Relaxed crystal structures

RbHoS2 (R-3m), relaxed in r2SCAN+rVV10:
{"group": "R-3m", "cell": {"a": 4.018, "c": 22.835}, "sites": [["Rb", "3a", 0, 0, 0], ["Ho", "3b", 0, 0, 0.5], ["S", "6c", 0, 0, 0.2309]]}

NaAlS2 (P-3m1), relaxed in r2SCAN+rVV10:
{"group": "P-3m1", "cell": {"a": 3.531, "c": 6.549}, "sites": [["Al", "1a", 0, 0, 0], ["Na", "1b", 0, 0, 0.5], ["S", "2d", "1/3", "2/3", 0.2023]]}

CuBS2 (P3m1), relaxed in r2SCAN+rVV10:
{"group": "P3m1", "cell": {"a": 3.35, "c": 5.881}, "sites": [["B", "1b", "1/3", "2/3", 0], ["S", "1b", "1/3", "2/3", 0.3021], ["Cu", "1c", "2/3", "1/3", 0.4897], ["S", "1c", "2/3", "1/3", 0.859]]}
